Computed properties of Sc4SeS3 (P63/mmc)

The starting structure is a guess, made by putting other elements into another crystal's structure, and relaxing or resizing it with learned potentials.

How was it computed?
The geometry is from r2SCAN (our DFT code, 500 eV cutoff) under symmetry constraints. Values from PBEsol (our DFT code), the machine-learned potential PET-MAD-S 1.6 and the hybrid HISS (our DFT code) follow a separate relaxation.

Computing times, on virtual CPUs of a shared AMD EPYC server
Method | k-points | One run
r2SCAN (our DFT code) | 9×9×1 | 35 s on 1 CPU
r2SCAN (VASP) | 9×9×1 | not given
PBEsol (our DFT code) | 9×9×1 | 21 s on 1 CPU
rMS-RPBEl (VASP) | 9×9×1 | not given
SCAN (VASP) | 9×9×1 | not given
HISS (our DFT code) | 9×9×1 | 41 s on 6 CPUs
HSE06 (our DFT code) | 9×9×1 | 38 s on 6 CPUs
PET-MAD-S 1.6 | n/a | under 1 s on 1 CPU
One run is the wall time to compute the 16-atom cell from scratch, at fixed geometry with those k-points, plus any analysis of its bands, orbitals and charges, which differs between methods.

The formation energy's elemental references include the S8 molecule. HISS tends to make a metal's bands too wide and its moments too large, so a GGA is often nearer to measurement. HISS is a doubly range-separated hybrid on PBE, with exact exchange only at middle range. The density of states is a broadened average over interpolated bands, and can be 20% or more from the value at the Fermi level itself.

Where are the atoms?
data_Sc4SeS3
_symmetry_space_group_name_H-M 'P63/mmc'
_symmetry_Int_Tables_number 194
_cell_length_a 3.701
_cell_length_b 3.701
_cell_length_c 24.698
_cell_angle_alpha 90
_cell_angle_beta 90
_cell_angle_gamma 120
loop_
_atom_site_label
_atom_site_fract_x
_atom_site_fract_y
_atom_site_fract_z
S1 0 0 0
S2 0.6667 0.3333 0.1216
Sc1 0 0 0.1786
Sc2 0.3333 0.6667 0.0642
Se1 0.3333 0.6667 0.25

What does the calculation predict?
Property | Method and value
Formation energy (eV/atom) | r2SCAN gives −2.093, PBEsol gives −1.966, PET-MAD-S 1.6 gives −2.080
Bulk modulus (GPa) | PBEsol gives 105, PET-MAD-S 1.6 gives 99, HISS gives 107
Density of states within 0.4 eV of E_F (states/eV per atom) | r2SCAN gives 0.45, PBEsol gives 0.43, HISS gives 0.33
Shear modulus (GPa) | PBEsol gives 59, PET-MAD-S 1.6 gives 59, HISS gives 56

What is known of its stability?
At 0 K, PBEsol finds no imaginary vibration at the zone centre.